Relaxed point defects in NaSbO3 (R-3)

Each is one defect in a periodic cell, named by the atoms that it adds and removes. Nearby atoms may have rearranged, and its site needn't be the most stable one. Unless it was free, the lattice is the bulk crystal's, which may come from another functional.

One interstitial H atom (HNa12O36Sb12, charge +1), loosely relaxed in r2SCAN:
61
Lattice="-2.6567 -7.6691 5.3014 -7.97 1.5338 5.3014 -7.97 -1.5338 -5.3014" pbc="T T T"
O -9.677 -1.285 -3.785
Sb -8.05 -1.542 -2.741
O -11.694 -1.329 -1.551
O -9.038 -5.935 -1.522
O -8.574 -3 -1.485
O -6.285 -1.209 -1.323
H -6.389 -0.646 -0.512
Na -5.27 -3.161 -0.396
Na -10.691 -3.084 -0.444
Na -10.608 -6.136 0.437
Na -13.287 -1.542 0.406
Na -2.667 -1.541 0.407
Na -8.141 -1.653 0.512
O -6.974 0.22 1.424
O -12.661 -6.186 1.526
O -7.373 -6.133 1.468
O -4.338 -4.359 1.516
O -14.981 -4.333 1.524
O -9.667 -4.328 1.515
O -12.252 -3.271 1.518
O -6.911 -3.261 1.509
O -10.088 -1.584 1.497
O -4.687 -1.597 1.498
O -12.338 0.251 1.54
O -9.561 -7.917 1.632
O -15.269 -1.548 1.604
Sb -13.299 -4.599 2.542
Sb -7.989 -4.559 2.542
Sb -2.656 -4.608 2.545
Sb -10.623 0.001 2.542
Sb -5.312 -0.018 2.518
Sb -13.316 -7.658 2.729
Sb -7.901 -7.591 2.689
Sb -10.663 -3.059 2.737
Sb -5.311 -3.077 2.732
Sb -15.945 -3.073 2.766
O -6.249 -7.863 3.73
O -8.597 -6.081 3.745
O -3.268 -6.114 3.735
O -5.938 -1.489 3.743
O -9.002 0.179 3.71
O -11.608 -7.92 3.771
O -13.922 -6.086 3.76
O -11.711 -4.382 3.766
O -6.393 -4.393 3.754
O -14.269 -3.328 3.78
O -8.971 -3.295 3.754
O -3.644 -3.345 3.771
O -11.263 -1.463 3.765
Na -15.955 -6.161 4.798
Na -10.669 -6.079 4.835
Na -5.283 -6.093 4.852
Na -7.967 -1.548 4.854
Na -13.296 -4.603 5.71
Na -7.956 -4.597 5.716
O -12.233 -6.358 6.776
O -6.919 -6.345 6.799
O -10 -4.643 6.788
O -9.569 -1.703 6.852
Sb -10.627 -6.144 7.974
O -8.958 -6.405 9.002

One interstitial H atom (HNa12O36Sb12, charge -1), loosely relaxed in r2SCAN:
61
Lattice="-2.6567 -7.6691 5.3014 -7.97 1.5338 5.3014 -7.97 -1.5338 -5.3014" pbc="T T T"
O -9.705 -1.27 -3.747
Sb -7.986 -1.507 -2.753
O -8.589 -2.959 -1.503
O -11.73 -1.308 -1.508
O -6.379 -1.285 -1.512
O -9.288 -5.931 -1.362
Na -10.62 -3.055 -0.442
Na -5.29 -3.022 -0.439
Na -7.983 -1.517 0.405
Na -2.686 -1.5 0.45
Na -10.625 -6.084 0.472
Na -13.311 -1.519 0.478
O -14.492 -4.488 1.029
O -7.33 -6.161 1.549
O -9.599 -4.301 1.514
O -4.415 -4.321 1.543
O -12.128 -3.253 1.516
O -6.943 -3.231 1.512
O -15.365 -1.46 1.465
O -9.981 -1.537 1.528
O -4.735 -1.511 1.524
O -12.333 0.273 1.538
O -7.028 0.294 1.531
O -9.588 -7.788 1.567
O -12.54 -6.215 1.609
Sb -13.166 -4.589 2.581
Sb -7.959 -4.576 2.562
Sb -2.746 -4.565 2.609
Sb -10.644 0.024 2.552
Sb -5.357 0.056 2.575
Sb -10.57 -3.033 2.746
Sb -5.36 -3.009 2.713
Sb -13.298 -7.657 2.768
Sb -7.987 -7.638 2.758
Sb -15.986 -3.088 2.813
O -13.957 -6.06 3.736
O -3.442 -6.097 3.746
O -11.51 -4.466 3.727
O -11.629 -7.917 3.805
O -6.303 -7.901 3.779
O -8.578 -6.046 3.798
O -6.378 -4.361 3.766
O -13.961 -3.33 3.812
O -8.895 -3.26 3.775
O -3.756 -3.257 3.808
O -11.239 -1.466 3.769
O -6.012 -1.444 3.766
O -9.054 0.225 3.764
Na -10.61 -6.171 4.894
Na -15.996 -6.069 4.875
Na -5.374 -6.105 4.918
Na -8.065 -1.439 4.969
H -5.959 -2.974 5.523
Na -13.279 -4.56 5.723
Na -8.064 -4.589 5.74
O -12.258 -6.326 6.808
O -9.742 -1.723 6.841
O -6.942 -6.289 6.851
O -10.049 -4.612 6.864
Sb -10.677 -6.093 8.049
O -8.99 -6.332 9.079

One interstitial H atom (HNa12O36Sb12, atomic moments summing to 0.8 μB), loosely relaxed in r2SCAN:
61
Lattice="-2.6567 -7.6691 5.3014 -7.97 1.5338 5.3014 -7.97 -1.5338 -5.3014" pbc="T T T"
O -9.677 -1.278 -3.749
Sb -7.97 -1.469 -2.743
O -9.134 -5.932 -1.476
O -8.601 -2.932 -1.485
O -11.712 -1.304 -1.499
O -6.368 -1.286 -1.52
Na -5.33 -3.064 -0.45
Na -10.642 -3.036 -0.409
Na -10.604 -6.092 0.421
Na -7.969 -1.492 0.431
Na -2.708 -1.491 0.426
Na -13.293 -1.493 0.458
O -14.648 -4.483 1.164
O -9.569 -7.798 1.544
O -9.627 -4.311 1.539
O -4.385 -4.327 1.529
O -12.162 -3.258 1.524
O -6.924 -3.239 1.529
O -15.345 -1.494 1.513
O -9.989 -1.538 1.537
O -4.718 -1.532 1.539
O -12.319 0.293 1.53
O -7.009 0.283 1.546
O -12.56 -6.214 1.567
O -7.328 -6.141 1.552
Sb -13.172 -4.617 2.559
Sb -7.964 -4.565 2.574
Sb -2.704 -4.582 2.563
Sb -10.64 0.036 2.555
Sb -5.34 0.033 2.588
Sb -5.33 -3.025 2.73
Sb -13.289 -7.666 2.761
Sb -7.974 -7.626 2.755
Sb -16.013 -2.992 2.8
Sb -10.587 -3.022 2.755
O -13.921 -6.06 3.743
O -14.178 -3.354 3.687
O -11.611 -7.885 3.793
O -6.297 -7.887 3.778
O -3.345 -6.073 3.765
O -8.591 -6.044 3.792
O -11.61 -4.382 3.788
O -6.372 -4.348 3.797
O -8.916 -3.266 3.79
O -3.674 -3.278 3.777
O -11.257 -1.454 3.771
O -5.974 -1.466 3.797
O -9.059 0.243 3.781
Na -15.95 -6.101 4.881
Na -10.634 -6.129 4.896
Na -5.324 -6.116 4.9
Na -8.079 -1.427 4.903
H -6.242 -2.978 5.601
Na -8.066 -4.692 5.724
Na -13.279 -4.589 5.733
O -12.239 -6.318 6.821
O -10.037 -4.632 6.839
O -9.653 -1.73 6.808
O -6.924 -6.315 6.853
Sb -10.654 -6.107 8.056
O -8.972 -6.352 9.093
